Relaxed structures from a DFT study of an adlayer of CHC on Al-terminated θ-CuAl2(001)

They can include metastable forms and reference structures, such as a clean host or a free molecule. Learned potentials proposed many of the starting structures, and made any amorphous part.

A slab (Al64C32Cu24H16), relaxed in rev-vdW-DF2 with the first 48 atoms held:
136
Lattice="12.0884 0 0 0 12.0884 0 0 0 25" pbc="T T F"
Al 3.979 0.957 6
Al 10.023 0.957 6
Al 0.957 2.065 6
Al 7.001 2.065 6
Al 5.088 3.979 6
Al 11.132 3.979 6
Al 2.065 5.088 6
Al 8.11 5.088 6
Al 3.979 7.001 6
Al 10.023 7.001 6
Al 0.957 8.11 6
Al 7.001 8.11 6
Al 5.088 10.023 6
Al 11.132 10.023 6
Al 2.065 11.132 6
Al 8.11 11.132 6
Cu 0 0 7.218
Cu 6.044 0 7.218
Cu 3.022 3.022 7.218
Cu 9.066 3.022 7.218
Cu 0 6.044 7.218
Cu 6.044 6.044 7.218
Cu 3.022 9.066 7.218
Cu 9.066 9.066 7.218
Al 2.065 0.957 8.435
Al 8.11 0.957 8.435
Al 5.088 2.065 8.435
Al 11.132 2.065 8.435
Al 0.957 3.979 8.435
Al 7.001 3.979 8.435
Al 3.979 5.088 8.435
Al 10.023 5.088 8.435
Al 2.065 7.001 8.435
Al 8.11 7.001 8.435
Al 5.088 8.11 8.435
Al 11.132 8.11 8.435
Al 0.957 10.023 8.435
Al 7.001 10.023 8.435
Al 3.979 11.132 8.435
Al 10.023 11.132 8.435
Cu 0 0 9.653
Cu 6.044 0 9.653
Cu 3.022 3.022 9.653
Cu 9.066 3.022 9.653
Cu 0 6.044 9.653
Cu 6.044 6.044 9.653
Cu 3.022 9.066 9.653
Cu 9.066 9.066 9.653
Al 9.999 0.868 10.616
Al 8.104 5.04 10.574
Al 3.955 0.907 10.728
Al 2.154 5.065 10.681
Al 3.99 7.03 10.669
Al 6.745 2.369 10.816
Al 10.038 7.006 10.757
Al 8.034 10.985 10.762
Al 2.067 11.056 10.837
Al 0.813 2.192 10.905
Al 0.742 8.331 10.908
Al 6.752 8.201 11.01
Al 11.032 4.258 11.173
Al 4.824 4.484 11.435
Al 4.811 10.249 11.423
Al 10.833 10.278 11.427
Cu 6.217 0.088 12.021
Cu 9.154 2.721 11.998
Cu 0.198 0.081 12.1
Cu 3.051 2.744 12.138
Cu 0.473 6.091 12.112
Cu 2.873 8.781 12.061
Cu 8.844 8.888 12.102
Cu 6.767 5.952 12.367
C 10.551 5.995 12.469
C 7.124 1.869 12.761
Al 8.548 0.48 12.856
C 1.037 1.765 12.967
C 1.284 7.836 12.993
Al 1.067 3.991 13.11
Al 8.979 4.723 13.128
C 7.325 7.804 13.054
Al 10.858 7.937 13.195
Al 4.741 7.763 13.285
Al 4.837 1.637 13.393
C 5.073 5.22 13.364
C 5 11.324 13.377
C 10.973 11.327 13.397
C 10.11 6.16 13.941
Al 3.333 10.2 13.903
Al 2.162 0.527 13.974
C 0.234 2.469 14.022
Al 9.339 10.265 13.985
C 10.05 0.159 14.135
Al 10.378 2.251 14.112
C 6.588 2.356 14.06
Al 3.578 4.08 14.097
Al 2.148 6.435 14.09
C 0.453 8.518 14.051
C 6.428 8.497 14.066
Al 0.478 10.465 14.132
C 4.112 6.089 14.19
C 4.05 0.02 14.283
Al 6.556 4.304 14.277
Al 6.515 10.461 14.3
Al 8.433 7.053 14.507
H 10.794 5.723 14.691
H 6.922 1.797 14.953
H 0.633 2.425 15.057
H 0.503 8.073 15.065
H 6.415 8.064 15.098
H 10.017 0.071 15.244
H 4.393 6.164 15.261
H 4.294 12.069 15.362
C 9.365 9.104 15.594
C 3.53 9.208 15.567
C 1.161 11.987 15.593
C 7.341 5.897 15.739
C 9.684 2.89 15.825
C 3.785 3.238 15.838
C 1.282 5.998 15.778
C 6.848 11.312 16.02
C 6.582 5.166 16.392
C 0.459 11.363 16.399
C 9.195 8.239 16.46
C 3.498 8.52 16.579
C 0.705 5.55 16.76
C 3.801 2.562 16.86
C 9.338 3.261 16.938
H 5.929 4.604 17.043
C 7.181 11.944 17.013
H 11.961 10.89 17.166
H 9.096 7.6 17.319
H 3.461 7.913 17.463
H 0.199 5.122 17.603
H 3.816 1.958 17.746
H 7.481 0.414 17.878
H 9.027 3.594 17.909

A slab (Al64C32Cu24H16), relaxed in rev-vdW-DF2 with the first 48 atoms held:
136
Lattice="12.0884 0 0 0 12.0884 0 0 0 25" pbc="T T F"
Al 3.979 0.957 6
Al 10.023 0.957 6
Al 0.957 2.065 6
Al 7.001 2.065 6
Al 5.088 3.979 6
Al 11.132 3.979 6
Al 2.065 5.088 6
Al 8.11 5.088 6
Al 3.979 7.001 6
Al 10.023 7.001 6
Al 0.957 8.11 6
Al 7.001 8.11 6
Al 5.088 10.023 6
Al 11.132 10.023 6
Al 2.065 11.132 6
Al 8.11 11.132 6
Cu 0 0 7.218
Cu 6.044 0 7.218
Cu 3.022 3.022 7.218
Cu 9.066 3.022 7.218
Cu 0 6.044 7.218
Cu 6.044 6.044 7.218
Cu 3.022 9.066 7.218
Cu 9.066 9.066 7.218
Al 2.065 0.957 8.435
Al 8.11 0.957 8.435
Al 5.088 2.065 8.435
Al 11.132 2.065 8.435
Al 0.957 3.979 8.435
Al 7.001 3.979 8.435
Al 3.979 5.088 8.435
Al 10.023 5.088 8.435
Al 2.065 7.001 8.435
Al 8.11 7.001 8.435
Al 5.088 8.11 8.435
Al 11.132 8.11 8.435
Al 0.957 10.023 8.435
Al 7.001 10.023 8.435
Al 3.979 11.132 8.435
Al 10.023 11.132 8.435
Cu 0 0 9.653
Cu 6.044 0 9.653
Cu 3.022 3.022 9.653
Cu 9.066 3.022 9.653
Cu 0 6.044 9.653
Cu 6.044 6.044 9.653
Cu 3.022 9.066 9.653
Cu 9.066 9.066 9.653
Al 3.84 0.836 10.681
Al 2.145 5.103 10.685
Al 9.873 6.815 10.725
Al 6.827 8.276 10.663
Al 8.19 11.178 10.668
Al 10.085 0.976 10.764
Al 4.037 7.019 10.775
Al 0.78 2.171 10.873
Al 6.653 2.218 10.933
Al 0.641 8.263 10.91
Al 7.803 4.752 10.998
Al 1.832 10.831 10.975
Al 10.845 4.107 11.19
Al 4.764 10.159 11.188
Al 10.841 10.347 11.346
Al 4.83 4.372 11.436
Cu 8.818 2.603 12.038
Cu 2.791 8.677 12.039
Cu 8.939 8.789 11.993
Cu 0.163 0.152 12.142
Cu 2.883 2.777 12.061
Cu 0.301 6.025 12.063
Cu 6.313 11.995 12.062
Cu 6.25 6.379 12.188
C 4.234 11.821 12.339
C 10.349 5.747 12.423
Al 6.878 9.761 12.915
C 7.056 1.687 12.998
Al 0.86 3.89 13.008
C 1.099 7.746 13.016
C 1.092 1.676 13.081
Al 4.797 1.694 13.142
Al 10.818 7.741 13.144
C 10.845 11.263 13.301
C 4.908 5.259 13.383
C 6.97 7.563 13.594
Al 10.344 1.833 13.742
Al 9.063 4.256 13.725
Al 4.272 7.953 13.766
Al 2.915 10.316 13.754
C 3.908 12.048 13.821
C 10.027 6.004 13.914
Al 9.431 10.002 13.939
Al 7.846 0.134 14.017
C 0.121 2.364 14.015
Al 3.466 3.997 13.976
C 6.387 2.441 14.118
Al 6.501 4.416 14.134
Al 1.891 6.234 14.076
C 0.342 8.495 14.074
Al 0.356 10.473 14.079
C 9.842 12.024 14.194
C 3.907 6.019 14.264
C 6.101 8.452 14.276
Al 2.305 0.958 14.47
H 4.687 11.679 14.524
H 10.821 5.66 14.61
Al 8.42 6.849 14.693
H 6.498 2.009 15.13
H 0.392 2.467 15.087
H 0.439 8.107 15.105
H 4.181 6.006 15.343
H 6.327 8.798 15.304
H 10.091 11.95 15.278
C 9.5 3.18 15.359
C 3.302 9.239 15.401
C 2.952 2.522 15.604
C 9.313 8.953 15.628
C 1.135 11.917 15.676
C 7.071 11.933 15.787
C 7.32 5.662 15.885
C 1.122 6.01 15.865
C 3.238 3.484 16.328
C 0.309 11.248 16.315
C 9.573 2.459 16.353
C 6.505 4.978 16.524
C 9.114 8.122 16.525
C 3.311 8.618 16.461
C 0.603 5.763 16.946
C 6.544 11.643 16.854
H 3.349 4.306 17.012
H 11.723 10.726 16.971
H 9.617 1.813 17.209
H 5.887 4.369 17.157
H 8.981 7.574 17.441
H 3.299 8.054 17.374
H 6.067 11.382 17.778
H 0.132 5.529 17.881

A slab (Al64C32Cu24H16), relaxed in rev-vdW-DF2 with the first 48 atoms held:
136
Lattice="12.0884 0 0 0 12.0884 0 0 0 25" pbc="T T F"
Al 3.979 0.957 6
Al 10.023 0.957 6
Al 0.957 2.065 6
Al 7.001 2.065 6
Al 5.088 3.979 6
Al 11.132 3.979 6
Al 2.065 5.088 6
Al 8.11 5.088 6
Al 3.979 7.001 6
Al 10.023 7.001 6
Al 0.957 8.11 6
Al 7.001 8.11 6
Al 5.088 10.023 6
Al 11.132 10.023 6
Al 2.065 11.132 6
Al 8.11 11.132 6
Cu 0 0 7.218
Cu 6.044 0 7.218
Cu 3.022 3.022 7.218
Cu 9.066 3.022 7.218
Cu 0 6.044 7.218
Cu 6.044 6.044 7.218
Cu 3.022 9.066 7.218
Cu 9.066 9.066 7.218
Al 2.065 0.957 8.435
Al 8.11 0.957 8.435
Al 5.088 2.065 8.435
Al 11.132 2.065 8.435
Al 0.957 3.979 8.435
Al 7.001 3.979 8.435
Al 3.979 5.088 8.435
Al 10.023 5.088 8.435
Al 2.065 7.001 8.435
Al 8.11 7.001 8.435
Al 5.088 8.11 8.435
Al 11.132 8.11 8.435
Al 0.957 10.023 8.435
Al 7.001 10.023 8.435
Al 3.979 11.132 8.435
Al 10.023 11.132 8.435
Cu 0 0 9.653
Cu 6.044 0 9.653
Cu 3.022 3.022 9.653
Cu 9.066 3.022 9.653
Cu 0 6.044 9.653
Cu 6.044 6.044 9.653
Cu 3.022 9.066 9.653
Cu 9.066 9.066 9.653
Al 3.877 0.877 10.58
Al 3.952 6.955 10.617
Al 7.955 4.923 10.71
Al 2.111 5.026 10.713
Al 9.97 6.935 10.735
Al 8.23 11.186 10.651
Al 10.138 1.017 10.822
Al 6.688 2.251 10.842
Al 0.814 2.147 10.86
Al 0.804 8.282 10.92
Al 6.834 8.071 11.015
Al 4.97 10.096 10.995
Al 10.931 4.186 11.145
Al 10.955 10.335 11.263
Al 2.293 10.828 11.38
Al 4.804 4.415 11.506
Cu 2.894 2.799 12.049
Cu 8.994 8.937 11.998
Cu 6.344 11.999 12.001
Cu 0.389 0.076 12.1
Cu 8.799 2.696 12.079
Cu 0.349 6.016 12.097
Cu 2.974 8.593 12.151
C 4.198 11.717 12.186
Cu 6.659 5.933 12.492
C 10.437 5.936 12.477
C 6.906 1.722 12.906
Al 4.677 1.547 13.003
C 1.238 7.69 12.975
Al 6.979 9.944 12.995
C 1.301 1.634 13.075
Al 0.895 3.887 13.054
Al 10.891 7.883 13.146
Al 8.819 4.832 13.202
C 10.959 11.236 13.213
Al 4.695 7.321 13.251
C 6.858 7.868 13.292
C 4.989 5.161 13.518
Al 10.616 1.769 13.573
C 3.982 11.764 13.728
Al 0.533 10.394 13.835
Al 8.037 0.398 13.915
C 9.953 6.287 13.938
C 0.332 2.295 14.029
C 0.497 8.466 14.011
Al 9.495 10.082 13.981
C 6.136 2.317 14.05
C 9.214 2.984 14.056
Al 3.524 3.902 14.05
Al 1.969 6.237 14.125
Al 4.005 9.754 14.087
C 9.984 12.024 14.099
C 5.881 8.727 14.171
H 4.925 11.874 14.324
Al 2.357 0.591 14.351
Al 6.496 4.245 14.447
C 3.898 5.894 14.387
Al 8.259 7.176 14.532
H 10.56 5.82 14.735
C 8.408 3.66 14.899
H 6.191 1.753 15.002
H 0.579 2.349 15.107
H 0.6 8.145 15.065
H 6.115 8.707 15.25
H 10.244 12.004 15.185
H 4.161 6.002 15.454
C 1.152 11.637 15.529
C 3.357 2.685 15.604
C 7.309 0.006 15.69
C 9.26 9.047 15.65
C 1.064 5.916 15.824
C 7.156 6.143 15.859
C 3.434 9.225 15.874
H 8.582 3.695 15.989
C 0.376 11.016 16.259
C 3.162 1.737 16.37
C 6.363 5.46 16.521
C 8.965 8.341 16.618
C 6.824 11.712 16.747
C 0.484 5.593 16.852
C 3.112 8.723 16.942
H 11.816 10.444 16.899
H 3.058 1.016 17.162
H 5.693 5.032 17.248
H 8.727 7.784 17.505
H 6.396 11.361 17.666
H 12.067 5.299 17.75
H 2.8 8.275 17.865

A slab (Al64C34Cu24H17), relaxed in rev-vdW-DF2 with the first 48 atoms held:
139
Lattice="12.0884 0 0 0 12.0884 0 0 0 25" pbc="T T F"
Al 3.979 0.957 6
Al 10.023 0.957 6
Al 0.957 2.065 6
Al 7.001 2.065 6
Al 5.088 3.979 6
Al 11.132 3.979 6
Al 2.065 5.088 6
Al 8.11 5.088 6
Al 3.979 7.001 6
Al 10.023 7.001 6
Al 0.957 8.11 6
Al 7.001 8.11 6
Al 5.088 10.023 6
Al 11.132 10.023 6
Al 2.065 11.132 6
Al 8.11 11.132 6
Cu 0 0 7.218
Cu 6.044 0 7.218
Cu 3.022 3.022 7.218
Cu 9.066 3.022 7.218
Cu 0 6.044 7.218
Cu 6.044 6.044 7.218
Cu 3.022 9.066 7.218
Cu 9.066 9.066 7.218
Al 2.065 0.957 8.435
Al 8.11 0.957 8.435
Al 5.088 2.065 8.435
Al 11.132 2.065 8.435
Al 0.957 3.979 8.435
Al 7.001 3.979 8.435
Al 3.979 5.088 8.435
Al 10.023 5.088 8.435
Al 2.065 7.001 8.435
Al 8.11 7.001 8.435
Al 5.088 8.11 8.435
Al 11.132 8.11 8.435
Al 0.957 10.023 8.435
Al 7.001 10.023 8.435
Al 3.979 11.132 8.435
Al 10.023 11.132 8.435
Cu 0 0 9.653
Cu 6.044 0 9.653
Cu 3.022 3.022 9.653
Cu 9.066 3.022 9.653
Cu 0 6.044 9.653
Cu 6.044 6.044 9.653
Cu 3.022 9.066 9.653
Cu 9.066 9.066 9.653
Al 2.118 11.186 10.527
Al 9.924 0.889 10.602
Al 2.158 5.264 10.621
Al 8.212 5.122 10.678
Al 0.907 2.046 10.762
Al 7.024 1.977 10.814
Al 11.171 3.948 10.807
Al 5.16 3.99 10.82
Al 10.1 7.05 10.835
Al 7.01 8.128 10.833
Al 8.097 11.024 10.8
Al 4.133 1.141 10.922
Al 4.135 7.262 10.909
Al 0.979 8.158 10.9
Al 5.041 10.082 10.939
Al 11.144 10.124 11.027
Cu 9.125 2.823 11.935
Cu 2.614 3.319 12.133
Cu 12.014 5.957 12.143
Cu 9.118 9.031 12.152
Cu 6.305 12.027 12.153
Cu 6.51 6.04 12.264
Cu 11.382 0.279 12.433
Cu 2.823 9.568 12.357
C 3.354 1.58 12.699
C 5.405 4.426 12.794
Al 1.961 0.03 12.906
Al 3.841 5.592 12.914
C 7.431 7.867 12.85
C 10.849 10.309 13.078
Al 9.907 4.734 13.18
Al 11.115 8.021 13.288
Al 7.106 10.065 13.29
Al 1.654 6.957 13.46
Al 5.326 1.606 13.632
Al 4.452 11.072 13.644
C 0.496 1.098 13.748
Al 8.034 1.228 13.717
C 2.188 4.748 13.736
C 0.815 4.952 13.655
Al 4.411 8.246 13.705
C 8.77 3.12 13.835
C 6.366 8.254 13.771
C 3.552 0.752 13.937
C 5.428 3.509 13.953
Al 8.598 6.758 14.011
Al 7.21 4.26 14.066
C 11.75 9.753 14.094
Al 9.574 11.256 14.274
Al 1.57 9.762 14.575
Al 10.851 1.523 14.704
C 0.738 2.066 14.674
H 2.576 4.25 14.656
C 9.98 3.301 14.796
H 4.762 3.739 14.813
H 3.092 1.038 14.896
C 4.141 6.68 14.904
H 6.534 8.088 14.854
Al 11.927 3.9 15.007
C 10.262 7.388 15.046
H 1.734 2.142 15.149
H 11.346 9.707 15.136
C 8.018 10.137 15.052
C 6.78 1.127 15.304
C 1.464 7.689 15.286
C 4.657 10.053 15.308
C 7.564 5.886 15.483
H 9.642 3.588 15.814
C 4.101 5.926 15.878
C 10.441 11.979 15.966
C 1.865 10.958 16.101
C 7.101 4.976 16.19
C 10.46 7.083 16.226
C 8.555 9.969 16.152
C 6.055 0.922 16.279
C 4.777 9.386 16.332
C 1.342 8.12 16.434
H 3.975 5.272 16.72
C 10.842 0.665 16.844
C 0.148 4.291 16.897
H 6.72 4.286 16.922
C 1.968 11.726 17.047
H 5.398 0.673 17.091
H 8.982 9.802 17.121
H 10.623 6.704 17.218
H 4.849 8.776 17.211
H 1.276 8.501 17.435
H 11.216 1.276 17.648
H 2.058 0.324 17.867
C 0.397 4.464 18.082
H 0.613 4.627 19.119

A slab (Al64C34Cu24H17), relaxed in rev-vdW-DF2 with the first 48 atoms held:
139
Lattice="12.0884 0 0 0 12.0884 0 0 0 25" pbc="T T F"
Al 3.979 0.957 6
Al 10.023 0.957 6
Al 0.957 2.065 6
Al 7.001 2.065 6
Al 5.088 3.979 6
Al 11.132 3.979 6
Al 2.065 5.088 6
Al 8.11 5.088 6
Al 3.979 7.001 6
Al 10.023 7.001 6
Al 0.957 8.11 6
Al 7.001 8.11 6
Al 5.088 10.023 6
Al 11.132 10.023 6
Al 2.065 11.132 6
Al 8.11 11.132 6
Cu 0 0 7.218
Cu 6.044 0 7.218
Cu 3.022 3.022 7.218
Cu 9.066 3.022 7.218
Cu 0 6.044 7.218
Cu 6.044 6.044 7.218
Cu 3.022 9.066 7.218
Cu 9.066 9.066 7.218
Al 2.065 0.957 8.435
Al 8.11 0.957 8.435
Al 5.088 2.065 8.435
Al 11.132 2.065 8.435
Al 0.957 3.979 8.435
Al 7.001 3.979 8.435
Al 3.979 5.088 8.435
Al 10.023 5.088 8.435
Al 2.065 7.001 8.435
Al 8.11 7.001 8.435
Al 5.088 8.11 8.435
Al 11.132 8.11 8.435
Al 0.957 10.023 8.435
Al 7.001 10.023 8.435
Al 3.979 11.132 8.435
Al 10.023 11.132 8.435
Cu 0 0 9.653
Cu 6.044 0 9.653
Cu 3.022 3.022 9.653
Cu 9.066 3.022 9.653
Cu 0 6.044 9.653
Cu 6.044 6.044 9.653
Cu 3.022 9.066 9.653
Cu 9.066 9.066 9.653
Al 2.187 5.255 10.61
Al 9.964 0.894 10.708
Al 0.905 2.033 10.734
Al 5.176 3.921 10.748
Al 8.247 5.144 10.664
Al 11.184 3.963 10.779
Al 10.124 7.061 10.85
Al 0.984 8.122 10.846
Al 8.094 11.049 10.835
Al 3.99 1.044 10.915
Al 7.078 1.907 10.859
Al 4.148 7.242 10.906
Al 7.046 8.108 10.851
Al 5.059 10.042 10.88
Al 11.139 10.04 10.908
Al 1.933 11.114 10.925
Cu 9.125 2.926 11.925
Cu 0.004 5.964 12.122
Cu 6.177 11.996 12.134
Cu 11.837 0.124 12.167
Cu 2.48 3.326 12.209
Cu 6.524 6.013 12.221
Cu 9.122 9.044 12.157
Cu 2.927 9.181 12.262
C 3.288 1.585 12.727
C 5.516 4.327 12.707
Al 3.981 5.529 12.857
C 7.456 7.826 12.861
C 10.929 10.296 12.95
Al 10.024 4.845 13.129
Al 1.779 7.013 13.341
Al 11.152 7.972 13.291
Al 7.042 10.071 13.293
Al 1.419 1.171 13.469
C 0.945 4.899 13.535
Al 4.2 10.997 13.457
Al 5.166 1.546 13.581
C 2.318 4.869 13.74
Al 7.877 1.231 13.763
Al 10.632 1.63 13.792
Al 4.521 8.197 13.847
C 6.455 8.25 13.836
C 3.351 0.631 13.909
C 8.98 2.961 13.875
C 5.605 3.404 13.855
Al 7.394 4.172 13.91
Al 9.491 11.283 13.887
Al 8.567 6.715 14.049
C 11.805 9.754 13.967
Al 1.62 9.863 14.366
C 10.2 3.44 14.673
H 2.694 4.421 14.686
H 5.097 3.716 14.797
H 3.178 0.984 14.941
H 6.689 8.151 14.918
Al 12.052 4.022 15.004
C 4.279 6.576 14.957
C 10.218 7.554 15.004
H 11.411 9.762 15.009
C 8.036 10.338 15.022
C 1.187 2.257 15.155
C 1.512 7.708 15.155
C 4.591 10.022 15.155
C 6.634 1.104 15.334
C 10.63 0.449 15.374
C 7.623 5.684 15.477
H 9.955 3.544 15.75
C 4.279 5.815 15.924
C 1.852 10.905 16.02
C 7.269 4.701 16.143
C 5.751 0.96 16.181
C 9.825 7.418 16.166
C 4.705 9.369 16.194
C 8.212 10.29 16.242
C 1.374 8.101 16.312
C 10.738 11.794 16.35
C 1.388 2.488 16.352
H 6.962 3.889 16.78
C 12.029 4.871 16.767
H 4.235 5.156 16.769
H 4.982 0.736 16.896
H 4.761 8.789 17.095
C 1.923 11.503 17.086
H 9.493 7.234 17.17
H 10.924 11.154 17.189
H 1.258 8.454 17.317
H 8.342 10.287 17.306
H 1.505 2.71 17.395
C 12.041 5.316 17.905
H 1.974 12.025 18.02
H 12.047 5.724 18.896

A slab (Al64C34Cu24H17), relaxed in rev-vdW-DF2 with the first 48 atoms held:
139
Lattice="12.0884 0 0 0 12.0884 0 0 0 25" pbc="T T F"
Al 3.979 0.957 6
Al 10.023 0.957 6
Al 0.957 2.065 6
Al 7.001 2.065 6
Al 5.088 3.979 6
Al 11.132 3.979 6
Al 2.065 5.088 6
Al 8.11 5.088 6
Al 3.979 7.001 6
Al 10.023 7.001 6
Al 0.957 8.11 6
Al 7.001 8.11 6
Al 5.088 10.023 6
Al 11.132 10.023 6
Al 2.065 11.132 6
Al 8.11 11.132 6
Cu 0 0 7.218
Cu 6.044 0 7.218
Cu 3.022 3.022 7.218
Cu 9.066 3.022 7.218
Cu 0 6.044 7.218
Cu 6.044 6.044 7.218
Cu 3.022 9.066 7.218
Cu 9.066 9.066 7.218
Al 2.065 0.957 8.435
Al 8.11 0.957 8.435
Al 5.088 2.065 8.435
Al 11.132 2.065 8.435
Al 0.957 3.979 8.435
Al 7.001 3.979 8.435
Al 3.979 5.088 8.435
Al 10.023 5.088 8.435
Al 2.065 7.001 8.435
Al 8.11 7.001 8.435
Al 5.088 8.11 8.435
Al 11.132 8.11 8.435
Al 0.957 10.023 8.435
Al 7.001 10.023 8.435
Al 3.979 11.132 8.435
Al 10.023 11.132 8.435
Cu 0 0 9.653
Cu 6.044 0 9.653
Cu 3.022 3.022 9.653
Cu 9.066 3.022 9.653
Cu 0 6.044 9.653
Cu 6.044 6.044 9.653
Cu 3.022 9.066 9.653
Cu 9.066 9.066 9.653
Al 9.919 0.89 10.545
Al 2.155 5.218 10.578
Al 11.281 3.853 10.727
Al 9.969 6.983 10.73
Al 11.295 9.917 10.667
Al 2.106 11.161 10.651
Al 6.987 1.998 10.839
Al 5.132 3.993 10.818
Al 8.119 5.037 10.801
Al 4.16 1.108 10.851
Al 7.044 8.088 10.897
Al 5.075 10.085 10.938
Al 8.043 11.042 10.892
Al 4.194 7.293 10.976
Al 1.24 1.725 11.056
Al 1.233 7.817 11.144
Cu 9.008 2.91 12.028
Cu 2.71 3.359 12.101
Cu 11.756 6.003 12.125
Cu 9.129 9.063 12.12
Cu 6.156 12.074 12.191
Cu 11.292 2.04 12.341
Cu 6.286 5.983 12.254
Cu 2.918 9.369 12.261
C 2.848 1.286 12.356
C 11.043 10.052 12.628
C 4.984 4.423 12.792
C 7.452 7.788 12.875
Al 10.241 11.882 12.909
Al 3.405 5.605 13.007
Al 1.326 11.484 13.179
Al 11.083 8.097 13.328
Al 10.149 4.528 13.517
Al 7.25 10.2 13.467
Al 4.201 11.063 13.519
Al 4.867 1.543 13.612
C 0.248 4.532 13.62
C 3.037 0.615 13.685
C 12.04 0.773 13.685
C 1.726 4.356 13.654
Al 4.554 8.252 13.76
C 6.519 8.37 13.848
C 11.967 9.916 13.801
Al 7.698 1.193 13.884
C 5.164 3.452 13.886
Al 7.025 4.136 13.925
C 8.64 2.978 13.985
Al 1.102 6.333 13.957
Al 8.582 6.576 13.973
Al 1.598 9.132 14.477
H 2.537 1.034 14.575
H 2.094 3.801 14.551
C 9.197 12.063 14.622
H 11.511 10.261 14.756
C 0.085 1.385 14.929
H 4.672 3.708 14.855
C 3.96 6.679 14.85
H 6.758 8.249 14.932
C 8.322 11.056 14.945
C 9.954 7.899 14.962
C 9.689 3.206 15.124
Al 11.74 3.369 15.181
C 4.681 10.142 15.205
C 6.323 1.179 15.363
C 7.43 5.729 15.379
H 0.934 1.069 15.566
C 1.025 7.303 15.627
Al 10.213 1.283 15.736
C 3.859 5.981 15.865
C 1.804 10.454 15.919
H 9.241 3.743 15.981
C 9.302 7.988 16.006
H 8.115 10.836 16.012
C 6.844 4.912 16.102
C 5.393 1.067 16.162
C 4.901 9.543 16.256
H 3.63 5.364 16.715
C 0.896 7.851 16.721
H 6.38 4.253 16.815
C 1.659 11.241 16.846
H 4.59 0.901 16.857
C 0.426 3.931 16.864
H 8.758 8.043 16.93
H 5.051 9.01 17.175
C 10.268 0.913 17.636
H 0.783 8.368 17.654
H 1.496 11.926 17.657
C 0.935 4.239 17.93
C 10.264 0.628 18.823
H 1.353 4.51 18.88
H 10.261 0.393 19.869

A slab (Al64C34Cu24H17), relaxed in rev-vdW-DF2 with the first 48 atoms held:
139
Lattice="12.0884 0 0 0 12.0884 0 0 0 25" pbc="T T F"
Al 3.979 0.957 6
Al 10.023 0.957 6
Al 0.957 2.065 6
Al 7.001 2.065 6
Al 5.088 3.979 6
Al 11.132 3.979 6
Al 2.065 5.088 6
Al 8.11 5.088 6
Al 3.979 7.001 6
Al 10.023 7.001 6
Al 0.957 8.11 6
Al 7.001 8.11 6
Al 5.088 10.023 6
Al 11.132 10.023 6
Al 2.065 11.132 6
Al 8.11 11.132 6
Cu 0 0 7.218
Cu 6.044 0 7.218
Cu 3.022 3.022 7.218
Cu 9.066 3.022 7.218
Cu 0 6.044 7.218
Cu 6.044 6.044 7.218
Cu 3.022 9.066 7.218
Cu 9.066 9.066 7.218
Al 2.065 0.957 8.435
Al 8.11 0.957 8.435
Al 5.088 2.065 8.435
Al 11.132 2.065 8.435
Al 0.957 3.979 8.435
Al 7.001 3.979 8.435
Al 3.979 5.088 8.435
Al 10.023 5.088 8.435
Al 2.065 7.001 8.435
Al 8.11 7.001 8.435
Al 5.088 8.11 8.435
Al 11.132 8.11 8.435
Al 0.957 10.023 8.435
Al 7.001 10.023 8.435
Al 3.979 11.132 8.435
Al 10.023 11.132 8.435
Cu 0 0 9.653
Cu 6.044 0 9.653
Cu 3.022 3.022 9.653
Cu 9.066 3.022 9.653
Cu 0 6.044 9.653
Cu 6.044 6.044 9.653
Cu 3.022 9.066 9.653
Cu 9.066 9.066 9.653
Al 2.183 5.255 10.619
Al 9.942 0.921 10.679
Al 0.863 2.098 10.72
Al 8.231 5.135 10.659
Al 2.07 11.139 10.665
Al 7.027 1.941 10.831
Al 5.169 3.973 10.79
Al 11.135 3.985 10.791
Al 10.12 7.051 10.846
Al 8.107 11.039 10.82
Al 4.161 7.258 10.92
Al 1 8.122 10.861
Al 7.047 8.105 10.862
Al 5.081 10.056 10.901
Al 11.162 10.053 10.917
Al 4.074 1.12 10.96
Cu 9.041 2.894 11.936
Cu 12.071 5.944 12.149
Cu 9.141 9.046 12.14
Cu 6.245 12 12.138
Cu 11.727 0.189 12.175
Cu 2.533 3.332 12.202
Cu 6.619 6.015 12.294
Cu 2.955 9.284 12.286
C 5.547 4.393 12.74
C 3.404 1.672 12.779
Al 1.848 0.396 12.924
Al 3.974 5.55 12.886
C 7.492 7.853 12.879
C 11.004 10.361 12.966
Al 10.018 4.707 13.19
Al 11.218 8.084 13.216
Al 1.778 7.027 13.351
Al 7.19 10.16 13.37
Al 5.32 1.597 13.625
Al 4.358 11.064 13.56
Al 8.074 1.256 13.743
C 0.924 5.017 13.675
C 2.3 4.861 13.756
Al 4.55 8.235 13.813
C 6.485 8.354 13.81
C 8.971 3.061 13.888
C 5.638 3.495 13.906
C 3.512 0.744 13.989
Al 8.735 6.754 13.968
C 11.878 9.82 13.998
Al 9.704 11.425 14.025
Al 7.415 4.2 14.217
Al 11.582 1.552 14.252
Al 1.69 9.816 14.471
C 10.313 3.126 14.63
H 2.697 4.396 14.686
H 4.993 3.739 14.784
C 4.327 6.609 14.923
H 6.682 8.228 14.892
H 3.105 1.048 14.963
C 10.327 7.533 14.978
H 11.46 9.796 15.03
Al 11.967 4.212 15.142
C 8.229 10.29 15.065
C 1.591 7.715 15.186
C 4.676 10.054 15.236
C 6.781 1.119 15.284
C 0.992 2.362 15.339
C 10.828 0.258 15.605
C 7.563 5.629 15.553
H 10.111 3.099 15.729
C 4.417 5.841 15.882
C 1.933 10.914 16.078
C 5.959 0.922 16.18
C 1.842 2.683 16.168
C 10.526 7.449 16.194
C 8.538 10.131 16.248
C 4.795 9.385 16.262
C 7.681 6.546 16.367
C 1.475 8.101 16.35
H 4.519 5.184 16.725
C 10.693 -0.001 16.8
H 5.234 0.671 16.932
H 2.563 2.973 16.909
C 11.936 4.832 16.991
H 7.758 7.354 17.069
C 1.972 11.581 17.103
H 10.705 7.258 17.234
H 4.839 8.786 17.151
H 8.83 10.014 17.273
H 1.414 8.448 17.363
H 10.618 11.856 17.845
H 1.98 0.097 17.988
C 11.983 5.054 18.192
H 12.018 5.247 19.246
